Relaxed structures from a DFT study of Al on Ga's site next to F on N's site in GaN (P63mc)

They can include metastable forms and reference structures, such as a clean host or a free molecule. Learned potentials proposed many of the starting structures, and made any amorphous part.

A periodic cell (AlFGa77N77, charge +2), relaxed in HSE06:
156
Lattice="11.1469 -2.7582 5.178 -1.5924 -8.2745 10.356 6.3697 -5.5163 -10.356" pbc="T T T"
N 7.963 -6.436 -8.394
Ga 6.363 -7.359 -7.778
N 6.361 -7.361 -5.823
N 9.564 -7.364 -5.821
N 12.741 -7.355 -5.807
N 4.766 -4.602 -5.818
Ga 6.37 -9.195 -5.179
Ga 7.962 -6.474 -5.228
Ga 4.773 -6.441 -5.183
Ga 11.148 -6.439 -5.177
N 6.369 -9.192 -3.223
N 9.553 -9.192 -3.221
N 12.74 -9.195 -3.229
N 15.92 -9.196 -3.23
N 7.961 -6.458 -3.237
N 4.78 -6.437 -3.224
N 11.142 -6.437 -3.221
N 3.182 -3.677 -3.227
N 6.355 -3.671 -3.228
Ga 7.962 -4.604 -2.969
Ga 4.775 -10.111 -2.588
Ga 7.961 -10.116 -2.59
Ga 11.15 -10.115 -2.594
Ga 14.33 -10.113 -2.59
Ga 6.357 -7.363 -2.588
Ga 9.565 -7.364 -2.586
Ga 12.742 -7.36 -2.591
Ga 15.918 -7.359 -2.598
Ga 4.76 -4.606 -2.606
N 6.37 -12.87 -0.634
N 4.779 -10.111 -0.636
N 7.962 -10.109 -0.636
N 11.148 -10.108 -0.641
N 14.33 -10.112 -0.637
N 3.194 -7.352 -0.638
N 12.727 -7.353 -0.637
N 6.404 -7.33 -0.626
N 9.519 -7.331 -0.625
N 4.766 -4.606 -0.646
N 11.157 -4.605 -0.644
N 3.186 -1.84 -0.634
F 7.963 -4.805 -0.546
Ga 4.781 -11.95 0.008
Ga 7.958 -11.947 0.002
Ga 11.15 -11.945 -0.002
Ga 14.329 -11.947 0
Ga 3.185 -9.193 -0.002
Ga 6.366 -9.204 -0.002
Ga 9.56 -9.206 -0.003
Ga 12.74 -9.195 -0.002
Al 7.961 -6.586 0.044
Ga 4.777 -6.45 0.011
Ga 11.144 -6.449 0.01
Ga 14.322 -6.439 -0.004
Ga 3.137 -3.677 0
Ga 1.59 -0.913 0.008
Ga 6.116 -3.541 0.098
N 9.56 -14.714 1.947
N 11.148 -11.951 1.949
N 3.185 -9.192 1.949
N 6.371 -9.189 1.948
N 9.556 -9.19 1.947
N 12.74 -9.195 1.95
N 7.961 -6.435 1.897
N 3.186 -3.682 1.947
N 4.778 -11.952 1.963
N 7.962 -11.953 1.96
N 14.333 -11.953 1.951
N 1.593 -6.436 1.951
N 4.778 -6.436 1.954
N 11.144 -6.434 1.953
N 6.366 -3.677 1.958
N 9.558 -3.675 1.96
Ga 6.37 -12.871 2.591
Ga 9.561 -12.869 2.582
Ga 12.74 -12.861 2.591
Ga 4.776 -10.107 2.58
Ga 7.964 -10.108 2.579
Ga 11.148 -10.113 2.587
Ga 14.328 -10.116 2.586
Ga 3.18 -7.358 2.589
Ga 6.365 -7.357 2.59
Ga 9.557 -7.358 2.589
Ga 12.737 -7.362 2.584
Ga 1.587 -4.599 2.59
Ga 4.755 -4.613 2.613
Ga 7.962 -4.611 2.58
Ga 11.169 -4.611 2.614
Ga 3.188 -1.843 2.582
Ga 6.373 -1.816 2.614
N 9.566 -12.877 4.538
N 12.743 -12.871 4.541
N 1.603 -10.118 4.537
N 4.779 -10.103 4.537
N 7.967 -10.103 4.535
N 11.149 -10.113 4.539
N 3.185 -7.353 4.541
N 6.373 -7.351 4.535
N 9.548 -7.35 4.534
N 12.727 -7.361 4.535
N 1.592 -4.595 4.542
N 4.779 -4.598 4.548
N 7.963 -4.597 4.52
N 11.149 -4.596 4.549
N 14.334 -15.627 4.551
N 6.37 -12.872 4.575
Ga 4.746 -11.935 5.128
Ga 7.993 -11.935 5.129
Ga 12.74 -14.705 5.185
Ga 11.156 -11.949 5.174
Ga 3.188 -9.186 5.175
Ga 6.374 -9.187 5.169
Ga 9.562 -9.188 5.172
Ga 12.74 -9.199 5.177
Ga 1.596 -6.432 5.177
Ga 4.778 -6.439 5.179
Ga 7.961 -6.433 5.178
Ga 11.138 -6.439 5.178
Ga 3.185 -3.684 5.182
Ga 6.372 -3.68 5.179
Ga 9.551 -3.678 5.178
N 12.736 -14.71 7.133
N 11.147 -11.951 7.13
N 7.975 -11.945 7.128
N 3.184 -9.194 7.131
N 6.37 -9.194 7.128
N 9.554 -9.194 7.128
N 1.589 -6.436 7.129
N 4.777 -6.437 7.129
N 7.96 -6.434 7.127
N 11.146 -6.439 7.126
Ga 4.778 -10.096 7.749
Ga 7.963 -10.096 7.749
Ga 9.572 -12.879 7.752
Ga 12.745 -12.872 7.76
Ga 1.593 -10.113 7.766
Ga 11.149 -10.111 7.761
Ga 0.002 -7.353 7.771
Ga 9.553 -7.35 7.76
Ga 3.183 -7.348 7.761
Ga 6.37 -7.348 7.764
N 4.786 -10.111 9.711
N 7.953 -10.112 9.711
N 11.144 -10.115 9.718
N 6.369 -7.359 9.718
N 3.185 -7.344 9.716
N 9.551 -7.348 9.714
Ga 11.193 -11.948 10.357
Ga 3.161 -9.158 10.355
Ga 6.37 -9.178 10.373
Ga 9.579 -9.16 10.357
Ga 8.214 -11.815 10.455
N 11.145 -11.952 12.306
N 6.37 -9.194 12.314
N 9.552 -9.196 12.306
Ga 7.961 -10.089 12.972

A periodic cell (AlFGa77N77), relaxed in HSE06:
156
Lattice="11.1469 -2.7582 5.178 -1.5924 -8.2745 10.356 6.3697 -5.5163 -10.356" pbc="T T T"
N 7.959 -6.437 -8.401
Ga 6.361 -7.361 -7.775
N 4.752 -4.613 -5.859
N 6.363 -7.366 -5.822
N 9.555 -7.356 -5.822
N 12.738 -7.353 -5.815
Ga 6.358 -9.204 -5.173
Ga 9.55 -9.192 -5.174
Ga 7.957 -6.452 -5.212
Ga 4.776 -6.441 -5.189
Ga 11.145 -6.435 -5.181
N 6.313 -3.652 -3.376
N 6.377 -9.16 -3.217
N 9.55 -9.176 -3.225
N 12.737 -9.195 -3.222
N 15.919 -9.202 -3.235
N 4.785 -6.428 -3.232
N 7.963 -6.37 -3.241
N 11.144 -6.436 -3.234
N 3.174 -3.671 -3.237
Al 7.9 -4.534 -2.952
Ga 4.789 -10.099 -2.591
Ga 7.962 -10.098 -2.589
Ga 11.143 -10.107 -2.586
Ga 14.329 -10.122 -2.592
Ga 12.734 -7.355 -2.591
Ga 15.908 -7.361 -2.624
Ga 6.393 -7.314 -2.567
Ga 9.548 -7.332 -2.578
Ga 4.773 -4.582 -2.635
F 7.578 -4.048 -1.297
N 4.757 -4.581 -0.664
N 6.367 -12.864 -0.635
N 4.803 -10.078 -0.636
N 7.966 -10.098 -0.638
N 11.161 -10.131 -0.636
N 14.337 -10.131 -0.638
N 9.596 -7.391 -0.638
N 12.754 -7.372 -0.641
N 3.21 -7.337 -0.638
N 6.459 -7.26 -0.615
N 11.188 -4.622 -0.646
N 3.174 -1.831 -0.64
Ga 11.157 -11.964 -0.006
Ga 14.332 -11.969 -0.001
Ga 4.784 -11.926 -0.005
Ga 7.952 -11.929 -0.004
Ga 3.195 -9.18 -0.012
Ga 9.57 -9.203 0
Ga 12.748 -9.207 -0.003
Ga 6.404 -9.127 -0.01
Ga 11.167 -6.457 -0.004
Ga 4.817 -6.423 -0.001
Ga 14.329 -6.436 -0.016
Ga 3.152 -3.671 -0.008
Ga 6.187 -3.558 0.049
Ga 1.584 -0.911 0.002
Ga 8.128 -6.28 0.085
Ga 9.52 -3.897 0.086
N 9.552 -14.71 1.947
N 11.153 -11.957 1.947
N 4.773 -11.945 1.95
N 3.175 -9.184 1.939
N 6.374 -9.183 1.941
N 3.184 -3.68 1.947
N 6.374 -3.678 1.949
N 7.961 -11.947 1.95
N 14.337 -11.949 1.953
N 9.567 -9.202 1.955
N 12.746 -9.198 1.952
N 7.972 -6.468 2.047
N 1.586 -6.436 1.952
N 4.782 -6.432 1.954
N 11.15 -6.441 1.958
N 9.578 -3.672 2.036
Ga 6.368 -12.868 2.574
Ga 9.559 -12.868 2.576
Ga 12.746 -12.872 2.582
Ga 4.777 -10.092 2.555
Ga 7.964 -10.102 2.577
Ga 11.154 -10.12 2.589
Ga 14.343 -10.109 2.586
Ga 6.371 -7.359 2.607
Ga 9.57 -7.373 2.619
Ga 12.739 -7.359 2.583
Ga 3.183 -7.349 2.583
Ga 1.588 -4.6 2.594
Ga 4.769 -4.605 2.601
Ga 7.98 -4.614 2.602
Ga 11.164 -4.607 2.614
Ga 3.184 -1.839 2.582
Ga 6.374 -1.824 2.598
N 6.364 -12.867 4.536
N 9.565 -12.874 4.525
N 12.748 -12.863 4.535
N 1.602 -10.113 4.533
N 4.774 -10.081 4.501
N 7.964 -10.104 4.529
N 11.153 -10.114 4.544
N 12.731 -7.359 4.539
N 3.179 -7.342 4.537
N 1.589 -4.593 4.545
N 4.775 -4.593 4.545
N 14.337 -15.613 4.556
N 6.36 -7.358 4.562
N 9.561 -7.366 4.57
N 7.954 -4.594 4.556
N 11.151 -4.605 4.562
Ga 4.727 -11.924 5.064
Ga 7.983 -11.941 5.129
Ga 12.739 -14.701 5.173
Ga 11.154 -11.952 5.175
Ga 3.182 -9.181 5.163
Ga 6.37 -9.198 5.18
Ga 9.556 -9.203 5.194
Ga 12.749 -9.196 5.177
Ga 1.582 -6.432 5.178
Ga 4.773 -6.435 5.185
Ga 7.96 -6.44 5.18
Ga 11.143 -6.442 5.194
Ga 6.369 -3.676 5.185
Ga 9.553 -3.674 5.169
N 12.727 -14.705 7.12
N 7.935 -11.975 7.084
N 11.134 -11.955 7.126
N 3.174 -9.179 7.119
N 6.366 -9.214 7.137
N 9.534 -9.219 7.149
N 1.586 -6.422 7.13
N 4.775 -6.433 7.136
N 7.958 -6.447 7.136
N 11.14 -6.447 7.143
Ga 4.756 -10.118 7.734
Ga 9.538 -12.877 7.763
Ga 12.733 -12.868 7.759
Ga 7.946 -10.158 7.796
Ga 1.589 -10.107 7.758
Ga 11.141 -10.12 7.771
Ga -0.003 -7.35 7.765
Ga 6.366 -7.368 7.767
Ga 9.545 -7.374 7.776
Ga 3.177 -7.343 7.762
N 4.73 -10.066 9.707
N 11.144 -10.119 9.722
N 6.376 -7.387 9.721
N 9.547 -7.391 9.73
N 3.172 -7.329 9.715
N 7.938 -10.241 9.754
Ga 11.153 -11.956 10.354
Ga 6.378 -9.233 10.353
Ga 9.523 -9.249 10.36
Ga 3.152 -9.15 10.351
N 11.146 -11.948 12.31
N 6.372 -9.199 12.309
N 9.555 -9.184 12.314
Ga 7.971 -10.107 12.958

A periodic cell (AlFGa77N77, charge +2), relaxed in DD-r2SCAN (18.4% exact exchange):
156
Lattice="11.0986 -2.7462 5.1569 -1.5855 -8.2385 10.3138 6.342 -5.4924 -10.3138" pbc="T T T"
N 7.928 -6.408 -8.359
Ga 6.335 -7.327 -7.745
N 6.333 -7.329 -5.797
N 9.522 -7.332 -5.796
N 12.686 -7.324 -5.783
N 4.745 -4.582 -5.793
Ga 6.341 -9.156 -5.157
Ga 4.752 -6.413 -5.16
Ga 7.927 -6.446 -5.204
Ga 11.099 -6.412 -5.155
N 6.341 -9.153 -3.209
N 9.511 -9.153 -3.207
N 12.684 -9.155 -3.215
N 15.851 -9.156 -3.215
N 4.758 -6.409 -3.21
N 7.926 -6.429 -3.221
N 11.093 -6.41 -3.207
N 3.167 -3.661 -3.213
N 6.328 -3.655 -3.212
Ga 7.927 -4.584 -2.945
Ga 4.754 -10.068 -2.577
Ga 7.926 -10.072 -2.578
Ga 11.101 -10.071 -2.582
Ga 14.268 -10.07 -2.578
Ga 6.328 -7.332 -2.576
Ga 9.523 -7.333 -2.575
Ga 12.686 -7.328 -2.58
Ga 15.849 -7.327 -2.586
Ga 4.738 -4.587 -2.594
N 6.342 -12.814 -0.63
N 4.758 -10.067 -0.633
N 7.927 -10.065 -0.633
N 11.099 -10.064 -0.638
N 14.267 -10.069 -0.634
N 3.179 -7.321 -0.635
N 6.375 -7.297 -0.623
N 9.477 -7.298 -0.623
N 12.672 -7.322 -0.634
N 4.747 -4.586 -0.643
N 11.106 -4.586 -0.641
N 3.172 -1.832 -0.631
F 7.927 -4.774 -0.548
Ga 4.76 -11.899 0.009
Ga 7.923 -11.895 0.004
Ga 11.101 -11.893 -0.001
Ga 14.266 -11.895 0.001
Ga 3.17 -9.154 0
Ga 6.338 -9.164 -0.001
Ga 9.518 -9.165 -0.002
Ga 12.684 -9.155 0
Al 7.926 -6.554 0.043
Ga 4.755 -6.423 0.012
Ga 11.095 -6.422 0.011
Ga 14.26 -6.411 -0.003
Ga 3.124 -3.662 0.001
Ga 1.583 -0.909 0.009
Ga 6.097 -3.53 0.095
N 9.518 -14.651 1.94
N 11.099 -11.899 1.942
N 14.27 -11.901 1.944
N 3.171 -9.153 1.942
N 9.514 -9.15 1.94
N 12.684 -9.156 1.943
N 6.343 -9.149 1.941
N 1.585 -6.408 1.944
N 4.756 -6.408 1.947
N 7.926 -6.405 1.889
N 11.095 -6.407 1.946
N 3.172 -3.666 1.94
N 6.339 -3.662 1.95
N 4.757 -11.9 1.956
N 7.927 -11.901 1.953
N 9.515 -3.661 1.951
Ga 6.342 -12.816 2.582
Ga 9.519 -12.814 2.573
Ga 12.684 -12.806 2.582
Ga 4.755 -10.063 2.571
Ga 7.929 -10.065 2.571
Ga 11.099 -10.069 2.578
Ga 14.265 -10.073 2.577
Ga 3.165 -7.326 2.58
Ga 6.337 -7.325 2.581
Ga 9.515 -7.326 2.58
Ga 12.681 -7.331 2.574
Ga 1.58 -4.58 2.581
Ga 4.735 -4.593 2.603
Ga 7.927 -4.591 2.573
Ga 11.119 -4.591 2.604
Ga 3.174 -1.835 2.574
Ga 6.346 -1.81 2.604
N 14.271 -15.56 4.533
N 9.523 -12.821 4.521
N 12.687 -12.816 4.523
N 1.595 -10.074 4.52
N 4.758 -10.06 4.52
N 7.931 -10.06 4.518
N 11.1 -10.069 4.522
N 3.17 -7.321 4.523
N 6.345 -7.319 4.517
N 9.506 -7.319 4.516
N 12.672 -7.329 4.517
N 1.584 -4.576 4.524
N 4.758 -4.578 4.53
N 7.928 -4.577 4.503
N 11.1 -4.576 4.531
N 6.342 -12.816 4.558
Ga 4.726 -11.884 5.11
Ga 7.957 -11.884 5.111
Ga 6.345 -9.148 5.149
Ga 12.684 -14.642 5.165
Ga 11.107 -11.898 5.154
Ga 12.684 -9.16 5.158
Ga 3.173 -9.147 5.155
Ga 9.52 -9.148 5.152
Ga 1.588 -6.405 5.157
Ga 4.756 -6.411 5.159
Ga 7.926 -6.406 5.158
Ga 11.09 -6.411 5.158
Ga 3.17 -3.668 5.162
Ga 6.344 -3.664 5.16
Ga 9.51 -3.662 5.159
N 12.68 -14.646 7.104
N 7.94 -11.894 7.102
N 11.098 -11.9 7.102
N 3.169 -9.154 7.103
N 6.342 -9.154 7.1
N 9.512 -9.154 7.1
N 1.581 -6.408 7.101
N 4.755 -6.409 7.101
N 7.925 -6.407 7.099
N 11.097 -6.411 7.098
Ga 9.53 -12.824 7.722
Ga 12.689 -12.816 7.73
Ga 1.585 -10.069 7.736
Ga 4.756 -10.052 7.719
Ga 7.928 -10.052 7.719
Ga 11.1 -10.068 7.731
Ga 0.001 -7.321 7.74
Ga 3.168 -7.317 7.73
Ga 6.341 -7.316 7.733
Ga 9.511 -7.319 7.73
N 4.765 -10.069 9.672
N 7.917 -10.069 9.672
N 11.094 -10.071 9.68
N 3.171 -7.313 9.677
N 6.341 -7.327 9.679
N 9.509 -7.317 9.675
Ga 11.141 -11.897 10.316
Ga 3.148 -9.12 10.314
Ga 6.341 -9.138 10.332
Ga 9.536 -9.122 10.316
Ga 8.17 -11.768 10.41
N 11.095 -11.901 12.257
N 6.342 -9.155 12.264
N 9.509 -9.157 12.256
Ga 7.926 -10.046 12.92

A periodic cell (AlFGa77N77), relaxed in DD-r2SCAN (18.4% exact exchange):
156
Lattice="11.0986 -2.7462 5.1569 -1.5855 -8.2385 10.3138 6.342 -5.4924 -10.3138" pbc="T T T"
N 7.923 -6.41 -8.366
Ga 6.333 -7.33 -7.741
N 6.336 -7.335 -5.796
N 9.513 -7.325 -5.797
N 12.683 -7.323 -5.792
N 4.731 -4.595 -5.834
Ga 6.33 -9.166 -5.151
Ga 9.509 -9.153 -5.152
Ga 4.754 -6.414 -5.166
Ga 7.921 -6.424 -5.187
Ga 11.096 -6.408 -5.159
N 6.283 -3.636 -3.361
N 12.681 -9.156 -3.209
N 15.85 -9.164 -3.221
N 6.349 -9.121 -3.203
N 9.509 -9.137 -3.211
N 4.764 -6.401 -3.218
N 11.095 -6.41 -3.22
N 7.928 -6.341 -3.223
N 3.159 -3.656 -3.223
Al 7.865 -4.512 -2.931
Ga 4.768 -10.056 -2.579
Ga 7.927 -10.056 -2.577
Ga 11.094 -10.065 -2.574
Ga 14.266 -10.08 -2.58
Ga 6.365 -7.283 -2.555
Ga 9.506 -7.302 -2.565
Ga 12.679 -7.325 -2.58
Ga 15.839 -7.33 -2.612
Ga 4.75 -4.564 -2.624
F 7.55 -3.995 -1.291
N 4.739 -4.562 -0.662
N 6.339 -12.809 -0.632
N 7.93 -10.055 -0.634
N 11.113 -10.089 -0.633
N 14.275 -10.089 -0.635
N 4.783 -10.035 -0.633
N 9.555 -7.362 -0.634
N 3.197 -7.307 -0.634
N 12.7 -7.343 -0.638
N 6.433 -7.227 -0.611
N 11.139 -4.605 -0.643
N 3.159 -1.824 -0.637
Ga 4.763 -11.875 -0.004
Ga 7.916 -11.878 -0.003
Ga 11.108 -11.914 -0.005
Ga 14.27 -11.919 0
Ga 9.528 -9.165 0.002
Ga 12.693 -9.169 -0.002
Ga 3.181 -9.141 -0.011
Ga 6.377 -9.087 -0.008
Ga 4.797 -6.396 0
Ga 11.12 -6.432 -0.003
Ga 14.266 -6.409 -0.015
Ga 3.139 -3.657 -0.008
Ga 6.162 -3.541 0.046
Ga 1.576 -0.908 0.003
Ga 8.096 -6.248 0.085
Ga 9.473 -3.89 0.083
N 9.509 -14.648 1.941
N 4.752 -11.895 1.942
N 7.926 -11.897 1.943
N 11.104 -11.907 1.94
N 14.274 -11.899 1.945
N 9.525 -9.164 1.949
N 12.691 -9.16 1.945
N 3.161 -9.146 1.932
N 6.346 -9.145 1.934
N 1.579 -6.409 1.945
N 4.761 -6.405 1.946
N 11.101 -6.415 1.95
N 3.171 -3.665 1.939
N 6.348 -3.663 1.938
N 7.937 -6.442 2.039
N 9.535 -3.658 2.026
Ga 4.756 -10.05 2.546
Ga 6.34 -12.814 2.565
Ga 9.517 -12.813 2.567
Ga 12.691 -12.818 2.572
Ga 7.929 -10.06 2.568
Ga 11.106 -10.078 2.58
Ga 14.28 -10.067 2.577
Ga 3.169 -7.318 2.574
Ga 6.343 -7.329 2.597
Ga 9.528 -7.343 2.609
Ga 12.682 -7.329 2.574
Ga 1.581 -4.581 2.585
Ga 4.749 -4.586 2.59
Ga 7.945 -4.597 2.594
Ga 11.114 -4.588 2.603
Ga 3.169 -1.833 2.574
Ga 6.346 -1.818 2.587
N 14.274 -15.547 4.537
N 6.336 -12.812 4.518
N 9.523 -12.82 4.508
N 12.693 -12.809 4.517
N 1.594 -10.07 4.515
N 7.929 -10.062 4.512
N 11.105 -10.072 4.527
N 4.753 -10.039 4.483
N 3.164 -7.311 4.519
N 6.332 -7.328 4.544
N 12.676 -7.328 4.521
N 1.582 -4.574 4.527
N 4.755 -4.574 4.526
N 7.919 -4.576 4.539
N 11.102 -4.586 4.544
N 9.519 -7.336 4.552
Ga 4.706 -11.874 5.045
Ga 7.948 -11.89 5.111
Ga 3.167 -9.142 5.143
Ga 9.511 -3.659 5.149
Ga 12.683 -14.638 5.153
Ga 11.105 -11.902 5.155
Ga 6.341 -9.16 5.16
Ga 9.514 -9.165 5.174
Ga 12.693 -9.158 5.157
Ga 1.575 -6.405 5.158
Ga 4.752 -6.408 5.164
Ga 7.925 -6.414 5.161
Ga 11.095 -6.416 5.173
Ga 6.341 -3.661 5.166
N 12.672 -14.642 7.091
N 7.902 -11.924 7.057
N 11.086 -11.905 7.097
N 6.338 -9.176 7.11
N 9.493 -9.18 7.121
N 3.159 -9.14 7.09
N 1.578 -6.395 7.102
N 4.754 -6.407 7.107
N 7.923 -6.421 7.108
N 11.092 -6.42 7.115
Ga 9.497 -12.823 7.733
Ga 12.678 -12.814 7.728
Ga 1.581 -10.064 7.727
Ga 4.733 -10.074 7.705
Ga 11.093 -10.078 7.74
Ga -0.004 -7.319 7.735
Ga 3.162 -7.312 7.732
Ga 6.338 -7.338 7.737
Ga 9.503 -7.344 7.746
Ga 7.912 -10.115 7.767
N 7.901 -10.202 9.716
N 11.095 -10.077 9.683
N 4.706 -10.019 9.668
N 6.348 -7.356 9.682
N 9.505 -7.362 9.691
N 3.157 -7.297 9.676
Ga 11.103 -11.906 10.312
Ga 6.35 -9.194 10.312
Ga 9.48 -9.212 10.319
Ga 3.136 -9.109 10.31
N 11.097 -11.898 12.26
N 6.344 -9.16 12.259
N 9.513 -9.145 12.264
Ga 7.935 -10.066 12.904

A periodic cell (AlFGa77N77, charge +2), relaxed in r2SCAN:
156
Lattice="11.1433 -2.7573 5.1844 -1.5919 -8.2718 10.3687 6.3676 -5.5145 -10.3687" pbc="T T T"
N 7.96 -6.434 -8.405
Ga 6.361 -7.357 -7.785
N 6.359 -7.359 -5.829
N 9.56 -7.361 -5.827
N 12.736 -7.353 -5.814
N 4.764 -4.6 -5.825
Ga 6.367 -9.192 -5.183
Ga 7.958 -6.47 -5.23
Ga 4.771 -6.439 -5.187
Ga 11.143 -6.437 -5.181
N 6.366 -9.19 -3.227
N 9.549 -9.19 -3.225
N 12.735 -9.192 -3.233
N 15.915 -9.193 -3.234
N 7.958 -6.456 -3.239
N 4.777 -6.436 -3.228
N 11.138 -6.436 -3.225
N 3.18 -3.676 -3.231
N 6.352 -3.67 -3.23
Ga 7.959 -4.603 -2.952
Ga 4.773 -10.108 -2.59
Ga 7.958 -10.113 -2.591
Ga 11.146 -10.112 -2.595
Ga 14.325 -10.11 -2.591
Ga 6.354 -7.362 -2.588
Ga 9.562 -7.363 -2.587
Ga 12.738 -7.358 -2.593
Ga 15.913 -7.357 -2.599
Ga 4.757 -4.605 -2.606
N 6.368 -12.866 -0.635
N 4.777 -10.107 -0.638
N 7.959 -10.106 -0.637
N 11.144 -10.105 -0.642
N 14.325 -10.109 -0.639
N 3.192 -7.35 -0.639
N 12.723 -7.351 -0.639
N 6.402 -7.326 -0.627
N 9.515 -7.327 -0.626
F 7.959 -4.798 -0.556
N 4.765 -4.606 -0.647
N 11.152 -4.606 -0.646
N 3.184 -1.839 -0.635
Ga 4.779 -11.946 0.01
Ga 7.955 -11.943 0.004
Ga 11.146 -11.942 0.001
Ga 14.323 -11.943 0.002
Ga 3.183 -9.191 0.001
Ga 6.363 -9.201 0
Ga 9.557 -9.203 -0.001
Ga 12.735 -9.192 0.001
Al 7.958 -6.581 0.043
Ga 4.774 -6.449 0.013
Ga 11.14 -6.449 0.012
Ga 14.317 -6.437 -0.002
Ga 3.137 -3.676 0.003
Ga 1.589 -0.913 0.009
Ga 6.12 -3.543 0.097
N 9.556 -14.709 1.95
N 9.552 -9.187 1.95
N 7.958 -6.432 1.897
N 4.776 -11.948 1.965
N 7.959 -11.949 1.961
N 11.144 -11.947 1.951
N 14.327 -11.949 1.953
N 3.183 -9.19 1.952
N 6.368 -9.187 1.95
N 12.735 -9.193 1.952
N 1.591 -6.434 1.954
N 4.775 -6.435 1.957
N 11.14 -6.433 1.956
N 3.184 -3.681 1.95
N 6.364 -3.676 1.96
N 9.554 -3.675 1.961
Ga 6.367 -12.867 2.595
Ga 9.557 -12.865 2.588
Ga 12.735 -12.857 2.597
Ga 4.774 -10.104 2.586
Ga 7.961 -10.106 2.585
Ga 11.144 -10.109 2.593
Ga 14.322 -10.113 2.592
Ga 3.178 -7.356 2.595
Ga 6.363 -7.354 2.595
Ga 9.553 -7.356 2.595
Ga 12.733 -7.36 2.589
Ga 1.586 -4.598 2.595
Ga 4.753 -4.612 2.617
Ga 7.959 -4.61 2.585
Ga 11.164 -4.61 2.618
Ga 3.186 -1.842 2.589
Ga 6.371 -1.816 2.619
N 9.561 -12.872 4.544
N 12.738 -12.867 4.547
N 1.601 -10.115 4.543
N 4.777 -10.1 4.543
N 7.963 -10.101 4.541
N 11.145 -10.11 4.545
N 3.183 -7.351 4.547
N 12.724 -7.359 4.54
N 6.371 -7.349 4.54
N 9.545 -7.348 4.539
N 1.59 -4.594 4.548
N 7.96 -4.596 4.525
N 14.328 -15.622 4.556
N 6.367 -12.868 4.577
N 4.777 -4.597 4.553
N 11.144 -4.595 4.554
Ga 4.746 -11.933 5.138
Ga 7.988 -11.933 5.139
Ga 12.735 -14.701 5.193
Ga 11.151 -11.946 5.183
Ga 3.186 -9.184 5.183
Ga 6.371 -9.185 5.178
Ga 9.558 -9.185 5.181
Ga 12.736 -9.197 5.186
Ga 1.595 -6.431 5.185
Ga 4.776 -6.437 5.187
Ga 7.958 -6.431 5.186
Ga 11.135 -6.437 5.187
Ga 3.183 -3.683 5.19
Ga 6.37 -3.679 5.187
Ga 9.548 -3.677 5.186
N 12.732 -14.706 7.141
N 7.972 -11.942 7.139
N 11.143 -11.948 7.139
N 3.182 -9.191 7.14
N 6.367 -9.19 7.136
N 9.55 -9.191 7.137
N 1.588 -6.434 7.138
N 4.775 -6.435 7.138
N 7.957 -6.433 7.135
N 11.142 -6.437 7.135
Ga 9.569 -12.876 7.764
Ga 12.74 -12.868 7.772
Ga 1.592 -10.11 7.778
Ga 4.776 -10.093 7.761
Ga 7.96 -10.092 7.761
Ga 11.145 -10.108 7.773
Ga 0.001 -7.351 7.782
Ga 3.181 -7.346 7.772
Ga 6.367 -7.345 7.775
Ga 9.549 -7.348 7.772
N 4.785 -10.108 9.722
N 7.949 -10.108 9.722
N 11.14 -10.112 9.73
N 6.367 -7.357 9.729
N 3.184 -7.342 9.727
N 9.547 -7.346 9.726
Ga 11.187 -11.944 10.372
Ga 3.16 -9.157 10.371
Ga 6.367 -9.175 10.388
Ga 9.575 -9.159 10.372
Ga 8.205 -11.814 10.466
N 11.141 -11.949 12.321
N 6.367 -9.191 12.329
N 9.548 -9.194 12.321
Ga 7.958 -10.086 12.989
